Relaxed structures: amorphous SiO2/HfO2 with an oxide layer of 50% Tm and 50% W

Each slab has the added oxide between SiO2 below and HfO2 above. Learned potentials melted, quenched and relaxed it. DFT then relaxed only its middle, for up to 12 steps.

A slab (Hf24O114Si24Tm4W4), relaxed in r2SCAN:
170
Lattice="10.5 0 0 0 10.5 0 0 0 30" pbc="T T F"
O 2.996 5.014 5.077
O 5.246 6.572 5.417
O 5.366 3.873 5.477
Si 4.455 5.193 5.779
O 0.257 4.085 6.041
O 7.318 8.254 6.012
Si 1.819 4.564 6.144
O 7.016 1.911 6.216
O 10.146 8.079 6.366
Si 5.887 7.631 6.502
O 3.101 0.407 6.598
Si 5.922 2.995 6.737
O 2.465 3.141 6.665
O 1.563 6.036 6.807
Si 8.675 8.676 6.85
O 4.772 8.794 6.755
O 8.685 10.321 6.898
Si 8.118 1.306 7.25
Si 0.922 7.451 7.247
O 2.119 8.527 7.184
Si 3.167 1.871 7.346
Si 3.418 9.474 7.331
O 9.255 2.443 7.361
O 4.248 5.209 7.437
O 4.739 2.2 7.494
Si 10.026 3.853 7.494
O 6.521 4.073 7.828
O 9.201 5.213 7.895
O 6.17 6.789 7.875
Si 5.619 5.339 8.348
O 8.483 7.932 8.275
O 0.644 3.569 8.648
O 7.323 1.287 8.665
O 0.328 7.123 8.74
O 2.486 1.594 8.801
Si 9.276 6.598 8.794
O 3.622 9.763 8.933
Si 1.629 2.761 9.633
O 5.579 5.242 9.948
Si 7.324 1.964 10.125
O 8.611 2.944 10.231
O 8.608 6.277 10.2
O 2.742 3.634 10.365
O 5.912 2.589 10.509
Si 3.919 9.752 10.54
O 0.598 2.157 10.759
O 5.514 9.848 10.786
O 8.096 8.765 10.95
O 7.628 0.752 11.146
O 3.1 0.58 11.234
Si 9.75 2.827 11.395
Si 8.054 7.231 11.383
Tm 4.149 2.685 11.489
Si 6.052 5.38 11.492
Si 6.998 9.85 11.48
O 6.465 6.937 11.641
O 3.463 8.588 11.638
O 9.975 4.348 11.983
O 7.304 4.607 12.219
O 4.699 4.942 12.297
O 9.191 2.046 12.647
O 8.902 6.66 12.643
Si 2.217 0.549 12.69
Si 8.784 5.022 12.84
O 0.815 10.441 12.995
O 2.23 2.148 13.129
O 7.026 9.603 13.063
Si 3.649 8.694 13.281
O 3.475 10.325 13.574
O 4.612 2.832 13.706
O 2.548 5.569 13.776
O 5.039 8.246 13.962
Tm 9.547 0.732 14.076
W 4.077 4.51 14.085
O 2.48 8.047 14.149
O 8.889 4.776 14.466
Si 1.833 2.402 14.731
O 7.439 7.201 14.707
Si 1.908 6.696 14.849
O 0.3 6.912 14.817
W 6.683 8.801 14.811
O 0.277 2.481 14.98
O 5.738 0.195 15.053
O 5.195 5.178 15.165
O 8.312 9.64 15.187
O 2.745 3.616 15.34
O 2.349 1.059 15.468
Hf 9.129 6.343 15.62
W 4.134 0.549 15.783
O 8.46 1.62 15.765
O 2.364 6.249 16.309
O 6.293 8.692 16.628
Tm 9.627 3.124 16.743
O 3.867 9.67 16.792
O 4.544 1.84 16.888
O 7.504 5.974 16.997
Hf 8.125 0.169 17.074
O 10.099 5.401 17.145
Tm 2.656 4.488 17.454
O 9.488 9.328 17.619
O 4.738 5.543 17.726
O 1.032 2.957 17.834
O 6.609 3.391 17.776
W 6.387 5.126 18.067
O 6.487 0.374 18.223
O 9.262 1.4 18.182
Hf 5.226 9.102 18.451
O 3.937 3.395 18.917
O 3.875 7.745 18.907
Hf 5.349 1.927 19.025
O 9.415 3.87 19.122
O 9.085 7.211 19.068
O 4.161 0.235 19.245
Hf 10.365 5.688 19.164
Hf 10.266 8.995 19.367
Hf 0.148 2.062 19.451
O 1.831 5.082 19.52
O 1.006 0.081 19.709
O 1.063 7.519 19.73
O 6.919 5.446 19.818
O 6.474 8.333 19.776
O 6.63 2.59 20.319
Hf 2.933 7.274 20.495
Hf 2.8 0.462 20.712
O 1.699 2.326 20.697
Hf 8.133 3.694 20.723
Hf 3.059 3.809 20.661
Hf 7.891 7.35 20.653
O 9.17 8.928 21.03
O 4.137 2.033 21.127
O 9.419 2.229 21.118
O 9.268 5.593 21.074
O 3.932 5.61 21.159
O 3.505 9.089 21.197
O 2.767 0.351 22.801
O 8.018 0.351 22.791
O 2.768 3.829 22.8
O 8.019 3.828 22.792
O 2.781 7.339 22.796
O 8.032 7.339 22.787
O 0.048 0.341 22.997
O 5.296 0.341 22.996
O 0.049 3.834 22.997
O 5.297 3.834 22.996
O 0.059 7.338 22.987
O 5.307 7.338 22.984
Hf 4.18 2.088 23.287
Hf 9.432 2.087 23.28
Hf 4.192 5.587 23.278
Hf 9.445 5.586 23.274
Hf 4.192 9.089 23.28
Hf 9.444 9.088 23.272
Hf 1.522 0.339 24.388
Hf 6.775 0.34 24.379
Hf 1.524 3.834 24.387
Hf 6.775 3.834 24.38
Hf 1.53 7.336 24.381
Hf 6.782 7.337 24.372
O 8.077 5.586 24.742
O 8.077 9.091 24.741
O 0.374 2.087 24.81
O 2.818 2.09 24.769
O 5.627 2.089 24.809
O 8.069 2.089 24.76
O 0.385 5.59 24.805
O 2.826 5.587 24.751
O 5.637 5.592 24.8
O 0.384 9.084 24.803
O 2.826 9.09 24.752
O 5.638 9.085 24.802

A slab (Hf24O114Si24Tm4W4), relaxed in r2SCAN:
170
Lattice="10.5 0 0 0 10.5 0 0 0 30" pbc="T T F"
O 10.183 8.895 5.232
O 0.717 1.18 5.455
O 9.416 6.224 5.503
O 10.373 3.712 5.581
O 4.187 0.811 5.95
O 7.665 4.291 5.852
Si 0.645 10.102 5.927
O 5.076 3.48 5.995
Si 9.2 7.764 5.998
O 2.51 2.918 6.131
O 7.568 8.087 6.051
O 2.205 9.547 6.083
Si 9.216 4.729 6.157
Si 0.905 2.618 6.257
O 4.89 8.663 6.405
Si 3.995 2.358 6.524
Si 6.223 4.49 6.6
O 5.842 6.102 6.562
Si 3.746 9.859 6.623
Si 6.169 7.696 6.86
O 10.27 10.38 7.26
O 9.73 7.758 7.532
O 9.373 4.705 7.787
O 0.59 2.769 7.877
O 4.166 2.169 8.144
O 6.368 3.982 8.128
O 3.679 10.112 8.243
Si 9.988 9.17 8.274
O 6.127 0.39 8.425
O 6.428 7.874 8.484
Si 10.389 3.931 8.799
Si 4.596 0.791 8.906
O 0.977 9.071 8.894
O 8.571 9.499 8.951
O 0.952 4.965 9.389
Si 7.206 10.217 9.51
Si 6.073 4.605 9.676
O 9.635 3.031 9.883
O 5.798 6.173 10.033
Si 6.759 7.528 10.014
O 4.703 3.941 10.293
O 7.648 1.022 10.383
O 4.406 0.902 10.465
O 6.489 9.112 10.517
O 7.414 4.286 10.589
Si 1.044 8.708 10.62
O 8.133 7.102 10.679
Si 0.959 5.48 10.914
O 0.968 7.091 10.917
Si 8.862 3.759 11.065
O 2.398 9.218 11.403
O 9.936 4.972 11.492
O 10.291 9.344 11.477
O 2.293 4.819 11.556
Si 3.808 4.178 11.659
Si 4.617 1.4 11.959
Si 7.659 1.393 11.952
O 3.664 2.66 12.265
O 8.571 2.72 12.251
O 6.132 1.755 12.366
O 4.332 7.734 12.398
O 4.677 5.105 12.626
O 8.28 0.174 12.745
Tm 8.502 6.508 12.666
Si 3.426 9.042 12.657
O 4.313 10.49 12.787
Si 9.541 9.67 12.929
Si 4.933 6.528 13.381
O 6.544 6.679 13.55
O 8.798 8.379 13.602
O 9.978 5.761 14.001
O 0.03 10.317 14.009
O 2.972 9.066 14.228
O 4.026 6.494 14.72
O 5.597 9.034 14.663
O 3.289 1.226 14.807
W 4.657 0.057 14.97
O 0.692 7.832 14.969
O 6.031 1.17 15.16
Si 0.089 6.262 15.385
Tm 7.337 8.058 15.418
O 1.168 3.091 15.517
Hf 2.614 7.592 15.721
O 8.599 2.19 15.757
Hf 0.013 9.617 15.876
O 1.581 5.883 16.06
O 6.949 5.976 16.123
O 9.786 4.606 16.276
W 10.206 2.725 16.422
O 9.382 6.929 16.38
O 8.662 9.527 16.524
O 0.535 0.972 16.585
Hf 6.668 2.394 16.735
O 4.193 10.251 16.742
Tm 2.682 1.796 16.78
O 4.738 3.19 16.753
W 8.269 5.548 17.214
O 1.558 9 17.153
O 3.931 7.163 17.256
Hf 3.917 5.032 17.446
O 6.51 8.498 17.4
O 7.689 3.856 17.615
O 2.392 3.596 18.03
O 6.946 1.175 18.181
Hf 4.713 8.883 18.2
O 10.382 2.935 18.282
O 5.38 5.136 18.609
Hf 7.844 9.669 18.55
O 2.55 0.797 18.738
O 7.922 6.452 18.668
O 10.113 5.392 18.78
O 9.846 10.478 18.836
O 2.452 5.72 18.892
W 1.081 4.412 19.212
Hf 1.186 9.679 19.161
O 5.927 9.835 19.433
O 3.241 8.574 19.598
O 8.508 8.437 19.939
O 0.748 7.93 20.081
O 4.584 2.873 20.239
Tm 9.62 1.6 20.316
O 7.231 2.962 20.259
Hf 9.346 6.793 20.347
Hf 6.112 1.262 20.376
O 1.131 3.065 20.437
Hf 6.034 4.554 20.388
Hf 2.893 1.747 20.491
Hf 2.629 6.933 20.518
O 1.014 0.419 20.858
O 7.901 0.439 20.851
O 0.959 5.523 20.856
O 4.269 0.434 21
O 7.813 5.536 20.968
O 4.267 5.679 20.969
O 2.593 1.606 22.569
O 6.092 1.604 22.569
O 9.598 1.608 22.57
O 2.591 6.856 22.567
O 6.095 6.852 22.565
O 9.603 6.858 22.568
O 2.589 4.328 22.765
O 6.091 4.326 22.762
O 9.593 4.329 22.762
O 2.594 9.579 22.768
O 6.092 9.576 22.763
O 9.595 9.579 22.767
Hf 4.34 5.441 23.047
Hf 7.841 5.441 23.05
Hf 0.844 0.194 23.055
Hf 4.342 0.192 23.054
Hf 7.842 0.19 23.054
Hf 0.842 5.445 23.051
Hf 2.588 2.856 24.154
Hf 6.089 2.854 24.154
Hf 9.592 2.858 24.154
Hf 2.593 8.104 24.154
Hf 6.092 8.102 24.152
Hf 9.595 8.107 24.156
O 0.842 1.564 24.527
O 4.34 1.559 24.527
O 7.838 1.559 24.525
O 0.842 6.812 24.528
O 4.344 6.807 24.521
O 7.843 6.809 24.521
O 0.838 4.006 24.581
O 4.341 4 24.575
O 7.84 4.002 24.576
O 4.344 9.249 24.579
O 0.845 9.254 24.584
O 7.841 9.251 24.58

A slab (Hf24O114Si24Tm4W4), relaxed in r2SCAN:
170
Lattice="10.5 0 0 0 10.5 0 0 0 30" pbc="T T F"
O 1.71 0.561 5.241
O 2.025 3.406 5.369
O 2.77 6.049 5.631
O 9.518 6.581 5.621
O 8.828 3.955 5.68
O 4.935 7.755 5.744
O 2.35 8.626 5.749
O 10.242 9.147 5.715
Si 1.447 2 5.962
O 10.325 1.927 6.085
Si 1.227 9.735 6.084
O 7.623 1.511 6.19
Si 3.375 7.465 6.199
Si 2.111 4.739 6.345
O 7.717 8.217 6.295
Si 9.323 7.994 6.403
Si 8.882 2.516 6.457
Si 9.522 5.212 6.463
Si 6.15 8.318 6.715
O 0.576 4.932 6.843
O 5.924 9.937 6.808
Si 6.875 0.625 7.356
O 2.175 1.933 7.419
O 3.033 4.495 7.64
O 1.116 10.161 7.674
O 8.635 5.38 7.831
O 3.365 7.484 7.825
O 9.944 7.774 7.909
O 8.842 2.826 8.055
O 5.944 7.46 8.095
O 8.086 10.448 8.201
O 5.98 1.523 8.348
Si 1.67 0.915 8.572
Si 8.258 4.146 8.806
Si 4.543 7.228 8.914
O 6.67 3.954 9.03
Si 3.358 4.438 9.212
O 2.899 0.379 9.49
Si 5.774 2.666 9.459
O 4.257 3.137 9.457
Si 9.974 8.049 9.545
O 0.772 1.813 9.592
O 4.209 5.793 9.606
O 4.562 8.534 9.808
O 9.865 9.648 9.843
Si 8.478 10.451 9.763
O 0.941 7.62 10.136
O 2.06 4.123 10.154
O 9.005 4.427 10.219
O 8.516 1.379 10.513
O 8.696 7.47 10.528
O 7.333 9.628 10.58
Si 1.401 2.76 10.78
O 6.088 2.143 10.949
Si 2.864 0.328 11.121
Si 4.545 8.61 11.391
Si 1.703 8.141 11.528
Si 7.574 8.303 11.464
O 1.697 9.774 11.529
O 2.476 1.835 11.6
Si 7.457 1.752 11.747
Si 9.315 4.011 11.748
O 4.254 10.188 11.693
O 0.223 3.18 11.799
O 3.266 7.696 11.81
O 5.97 7.973 11.888
O 8.111 3.112 12.341
O 0.861 7.596 12.737
O 7.308 0.686 12.902
O 9.462 5.131 12.886
O 8.137 8.373 13.002
Tm 9.7 7.032 13.672
O 4.727 0.129 14.331
Tm 6.738 9.897 14.335
O 5.547 2.819 14.386
O 2.031 4.15 14.415
O 4.843 5.264 14.58
Tm 10.343 3.764 14.923
O 0.344 1.489 14.998
O 8.157 3.524 15.084
Si 4.914 1.478 15.166
W 6.54 4.211 15.217
O 0.392 8.914 15.22
W 3.188 5.131 15.303
O 2.419 6.705 15.408
O 8.565 10.436 15.45
O 10.231 6.013 15.453
O 7.145 5.957 15.646
W 10.275 0.021 15.795
O 6.209 0.994 16.116
O 3.691 2.021 16.072
O 6.672 8.83 16.543
Hf 0.681 7.222 16.632
O 6.009 3.757 16.823
O 0.166 3.75 16.945
O 3.262 4.562 16.997
O 2.415 8.584 17.04
Hf 7.362 7.137 17.318
O 9.463 8.026 17.362
O 10.486 0.138 17.59
Hf 6.341 10.441 17.765
Hf 3.46 2.718 17.908
O 2.518 0.605 18.327
O 5.75 6.3 18.287
O 0.92 6.176 18.394
O 4.733 9.421 18.44
O 5.095 1.522 18.467
O 8.462 5.622 18.518
W 2.922 9.327 18.524
O 8.519 3.019 18.637
O 8.09 0.287 18.681
Hf 10.29 4.092 18.784
Tm 6.762 4.209 18.814
O 1.781 2.951 19.038
Hf 9.514 9.306 19.015
O 7.692 8.172 19.2
O 4.566 3.872 19.406
O 1.267 9.007 19.444
O 3.303 7.69 19.677
Hf 4.596 6.06 19.998
Hf 1.284 1.332 20.159
Hf 8.388 1.704 20.201
Hf 1.315 6.95 20.226
Hf 8.417 6.63 20.301
O 10.217 2.665 20.376
Hf 5.128 1.854 20.453
O 9.933 7.925 20.457
O 10.004 0.199 20.578
O 6.792 2.94 20.564
O 6.479 0.423 20.724
O 10.132 5.435 20.651
O 2.824 5.495 20.749
O 6.538 5.65 20.695
O 3.129 0.648 20.757
O 1.277 1.456 22.366
O 4.784 1.452 22.372
O 8.284 1.46 22.378
O 1.283 6.702 22.363
O 4.792 6.701 22.368
O 8.299 6.708 22.372
O 1.287 4.174 22.564
O 4.789 4.173 22.568
O 8.288 4.18 22.575
O 1.285 9.429 22.556
O 4.791 9.425 22.56
O 8.289 9.429 22.567
Hf 3.037 0.041 22.845
Hf 3.038 5.287 22.849
Hf 6.539 0.044 22.858
Hf 10.037 0.048 22.852
Hf 6.539 5.292 22.857
Hf 10.041 5.295 22.854
Hf 1.289 7.956 23.946
Hf 1.284 2.704 23.956
Hf 4.784 2.703 23.96
Hf 8.286 2.709 23.964
Hf 4.79 7.955 23.95
Hf 8.294 7.957 23.956
O 3.029 1.407 24.321
O 6.532 1.41 24.334
O 10.037 1.414 24.33
O 3.038 6.659 24.316
O 6.544 6.66 24.326
O 10.048 6.664 24.328
O 3.036 3.85 24.384
O 6.533 3.853 24.388
O 10.038 3.858 24.385
O 3.04 9.101 24.371
O 6.539 9.101 24.38
O 10.042 9.107 24.378

A slab (Hf24O114Si24Tm4W4), relaxed in r2SCAN:
170
Lattice="10.5 0 0 0 10.5 0 0 0 30" pbc="T T F"
O 8.546 9.016 5.162
O 9.991 1.163 5.359
O 8.214 6.169 5.391
O 1.482 3.083 5.787
O 9.409 3.753 5.804
Si 7.879 7.685 5.925
Si 9.007 10.452 5.913
O 6.736 4.058 5.988
O 7.59 0.715 6.13
Si 10.462 2.546 6.148
O 2.165 5.665 6.071
O 6.249 7.796 6.081
Si 8.198 4.75 6.234
O 4.088 3.887 6.408
O 3.49 7.952 6.374
Si 2.477 4.132 6.555
O 5.176 10.099 6.597
Si 4.969 8.501 6.819
Si 5.566 3.624 7.036
Si 2.273 7.023 6.969
O 0.841 7.789 7.018
Si 6.334 0.602 7.149
O 9.816 9.944 7.238
O 5.664 2.043 7.349
O 8.616 7.689 7.363
O 10.492 2.224 7.73
Si 10.016 8.405 7.739
O 8.33 4.993 7.851
O 2.137 4.033 8.14
O 5.89 4.426 8.435
O 4.992 8.235 8.407
O 6.987 0.029 8.514
O 2.608 6.528 8.494
Si 7.31 4.896 9.115
Si 9.63 2.573 9.192
Si 2.337 5.171 9.274
Si 6.041 9.286 9.271
O 10.136 8.438 9.361
O 8.26 3.497 9.566
O 9.293 1.137 9.835
O 0.992 5.474 10.134
O 7.107 8.388 10.124
O 0.247 3.075 10.259
O 7.016 5.857 10.323
O 5.028 9.999 10.296
O 3.449 4.773 10.365
Si 10.405 8.93 10.884
O 7.047 0.952 11.018
Si 0.498 4.342 11.182
Si 6.863 7.201 11.203
O 1.361 9.437 11.24
Si 8.625 0.849 11.285
Si 5.64 0.384 11.517
O 9.229 9.855 11.582
O 4.585 1.56 11.753
O 9.699 4.974 11.91
O 10.398 7.547 11.87
Si 3.157 4.853 11.978
O 5.486 7.45 11.987
O 1.72 3.961 12.23
O 7.943 6.98 12.424
O 8.823 1.906 12.548
O 2.838 6.31 12.477
Si 9.487 6.426 12.592
O 4.409 4.11 12.663
Tm 2.023 8.153 12.793
O 6.071 9.9 12.753
Si 4.654 2.544 13.055
Si 5.216 8.584 13.167
O 3.741 9.073 13.372
O 6.228 2.382 13.496
W 7.972 2.879 14.003
O 3.51 2.126 14.055
O 7.383 4.596 14.179
O 9.717 6.379 14.172
O 0.069 0.842 14.521
O 9.797 3.656 14.457
O 5.784 7.857 14.544
Tm 1.588 2.672 14.552
O 0.924 8.614 14.766
O 8.582 9.065 14.848
Tm 7.634 6.559 14.947
O 1.522 4.788 15.177
W 10.119 9.795 15.235
O 7.964 2.035 15.484
O 3.269 7.522 15.588
W 10.325 4.844 15.853
O 2.237 2.069 16.436
O 8.78 5.657 16.412
W 4.908 7.879 16.364
O 6.01 6.496 16.748
O 5.539 9.502 16.676
Hf 1.739 8.143 16.768
O 10.446 3.49 17.011
O 0.6 6.481 17.043
O 10.495 9.645 16.998
O 2.676 9.952 16.999
Si 2.63 0.985 17.482
O 4.099 7.744 18.089
O 3.949 1.337 18.459
O 1.494 1.04 18.747
O 4.153 4.597 18.836
O 1.464 8.215 18.832
O 9.446 1.15 18.887
O 6.569 1.294 18.878
O 6.636 4.558 18.886
O 9.415 8.159 18.947
Tm 5.437 9.941 18.879
O 1.36 4.64 19.031
O 9.376 4.706 18.955
O 6.551 8.048 18.975
Hf 10.479 2.991 19.109
Hf 5.453 6.265 19.078
Hf 5.356 2.936 19.225
Hf 0.023 6.375 19.174
Hf 10.447 9.908 19.23
O 3.777 9.843 20.274
Hf 2.706 1.137 20.446
Hf 7.936 1.158 20.39
Hf 2.769 4.659 20.36
Hf 7.974 4.667 20.436
O 3.871 6.514 20.441
Hf 2.696 8.138 20.449
Hf 7.934 8.157 20.419
O 3.866 2.812 20.626
O 9.065 2.907 20.628
O 9.061 6.418 20.694
O 9.061 9.922 20.686
O 1.298 2.763 20.787
O 6.517 6.307 20.847
O 1.312 6.474 20.835
O 6.565 9.94 20.829
O 6.526 2.913 20.887
O 1.273 9.926 20.851
O 2.434 1.139 22.514
O 7.686 1.141 22.522
O 2.433 4.643 22.515
O 7.683 4.644 22.522
O 2.435 8.141 22.514
O 7.686 8.14 22.521
O 5.159 1.148 22.713
O 10.407 1.146 22.713
O 5.158 4.647 22.714
O 10.405 4.646 22.71
O 5.159 8.147 22.715
O 10.408 8.145 22.712
Hf 1.021 2.897 22.998
Hf 6.273 2.897 23.005
Hf 1.022 6.396 22.998
Hf 6.273 6.396 23.007
Hf 1.023 9.895 22.999
Hf 6.274 9.897 23.006
Hf 3.685 1.145 24.099
Hf 8.938 1.145 24.105
Hf 3.686 4.645 24.099
Hf 8.938 4.645 24.105
Hf 3.686 8.146 24.1
Hf 8.938 8.145 24.104
O 2.391 2.894 24.469
O 4.832 2.896 24.527
O 7.643 2.897 24.478
O 10.084 2.897 24.526
O 2.393 6.397 24.47
O 4.833 6.395 24.527
O 7.643 6.397 24.481
O 10.086 6.394 24.525
O 2.393 9.893 24.472
O 4.832 9.898 24.526
O 7.644 9.893 24.479
O 10.085 9.897 24.525

A slab (Hf24O114Si24Tm4W4), relaxed in r2SCAN:
170
Lattice="10.5 0 0 0 10.5 0 0 0 30" pbc="T T F"
O 1.194 2.421 5.144
O 9.444 0.815 5.503
O 1.853 4.984 5.526
O 3.773 2.955 5.569
O 1.628 7.661 5.621
O 3.962 6.274 5.847
O 5.391 8.342 5.777
O 7.312 9.922 5.802
O 5.031 0.62 5.917
Si 2.246 3.444 5.861
O 1.341 10.381 5.922
Si 0.433 1.247 5.965
O 9.752 8.802 6.092
Si 2.404 6.354 6.216
O 6.418 5.698 6.348
Si 0.856 8.887 6.36
Si 5.823 9.786 6.391
Si 8.786 10.09 6.355
Si 4.861 2.137 6.476
O 6.269 3.005 6.488
Si 5.295 6.881 6.491
Si 6.443 4.4 7.34
O 0.125 1.775 7.469
O 2.088 3.343 7.46
O 2.34 6.485 7.845
O 4.353 1.982 8.027
O 1.108 8.76 7.957
O 5.719 9.681 8.02
O 8.699 10.322 7.97
O 5.27 7.155 8.093
O 5.158 4.375 8.336
Si 0.986 2.712 8.449
O 7.704 4.504 8.371
Si 1.553 7.498 8.859
Si 5.941 8.342 8.948
Si 4.433 3.161 9.128
O 0.121 3.906 9.096
O 0.359 6.594 9.438
O 7.505 8.384 9.362
Si 8.558 9.646 9.426
O 1.516 1.637 9.546
O 3.063 3.791 9.71
Si 7.7 4.574 10.023
Si 0.087 5.161 10.123
O 2.455 8.011 10.105
O 4.965 8.675 10.196
O 8.331 0.45 10.415
O 5.178 2.515 10.416
O 9.81 9.153 10.418
O 6.351 5.345 10.581
O 9.043 5.272 10.592
O 7.675 3.084 10.674
Si 3.53 8.913 10.919
Si 1.853 1.168 11.05
O 2.926 10.438 11.03
Si 2.625 4.016 11.262
O 1.217 4.84 11.261
Si 6.379 2.584 11.514
Si 9.528 10.437 11.451
O 0.442 0.678 11.747
O 2.397 2.494 11.854
O 3.832 4.92 11.856
Si 5.448 5.149 11.957
O 6.542 1.215 12.302
O 3.862 8.42 12.446
O 6.457 9.061 12.477
O 6.022 3.765 12.592
O 5.68 6.496 12.78
O 8.747 10.307 12.879
Si 5.333 8.038 13.075
Si 7.107 10.421 13.072
O 6.625 0.074 14.614
O 5.446 8.19 14.672
O 2.451 4.185 14.848
O 0.218 5.674 15.083
O 2.825 1.431 15.361
O 0.553 8.515 15.466
O 0.352 2.137 15.636
Tm 1.095 0.129 15.722
W 1.137 6.849 15.918
O 7.975 8.755 15.929
W 2.11 3.009 16.033
O 2.92 6.716 15.952
W 6.279 9.285 16.012
O 4.265 9.503 16.449
O 9.777 0.173 16.945
Tm 4.117 0.959 17.349
O 3.424 3.093 17.278
O 6.088 7.827 17.282
O 6.327 0.111 17.356
Hf 9.691 2.127 17.39
O 8.156 3.409 17.432
O 0.822 3.575 17.523
Tm 9.464 8.622 17.474
O 1.953 0.381 17.623
Tm 3.995 7.724 17.558
O 0.68 6.945 17.666
O 8.2 6.795 17.962
O 5.085 6.256 18.954
O 8.145 1.525 19.097
Hf 7.099 3.332 19.067
W 6.878 7.139 19.077
O 8.044 9.05 19.057
O 0.109 1.798 19.238
O 5.597 1.998 19.233
O 2.719 8.459 19.16
O 3.974 0.161 19.299
O 0.211 8.899 19.406
Hf 6.633 0.065 19.531
Hf 1.199 3.697 19.526
O 5.674 8.711 19.529
Hf 1.692 0.121 19.623
O 2.533 5.211 19.637
O 10.377 5.364 19.561
O 7.19 5.309 19.715
Hf 1.331 7.006 19.844
O 2.465 2.209 20.034
O 8.026 7.255 20.735
Hf 4.187 1.7 20.848
O 8.155 3.439 20.822
Hf 4.235 5.58 20.824
Hf 9.321 1.726 20.881
Hf 8.983 5.372 20.932
Hf 4.045 8.875 20.859
Hf 9.262 8.95 20.877
O 8.055 0.078 21.118
O 4.957 3.664 21.218
O 2.828 7.125 21.222
O 0.14 0.128 21.293
O 5.467 0.107 21.339
O 0.165 3.498 21.327
O 2.778 10.409 21.334
O 5.379 7.102 21.413
O 0.003 7.152 21.375
O 4.19 1.848 22.998
O 9.44 1.849 22.996
O 4.189 5.351 22.997
O 9.439 5.351 22.995
O 4.189 8.848 22.995
O 9.439 8.851 22.995
O 1.468 1.842 23.192
O 6.718 1.843 23.193
O 1.468 5.341 23.192
O 6.718 5.341 23.194
O 1.467 8.842 23.192
O 6.717 8.842 23.191
Hf 0.354 0.092 23.481
Hf 5.604 0.092 23.48
Hf 0.355 3.592 23.48
Hf 5.605 3.594 23.482
Hf 0.355 7.092 23.478
Hf 5.605 7.092 23.48
Hf 2.94 1.841 24.582
Hf 8.191 1.843 24.582
Hf 2.94 5.341 24.581
Hf 8.191 5.342 24.58
Hf 2.941 8.841 24.58
Hf 8.191 8.842 24.581
O 1.796 0.091 25.006
O 4.236 0.094 24.952
O 7.046 0.092 25.005
O 9.486 0.097 24.954
O 1.795 3.591 25.007
O 4.235 3.596 24.953
O 7.045 3.592 25.009
O 9.486 3.597 24.95
O 1.795 7.091 25.004
O 4.236 7.097 24.953
O 7.046 7.092 25.006
O 9.486 7.097 24.951
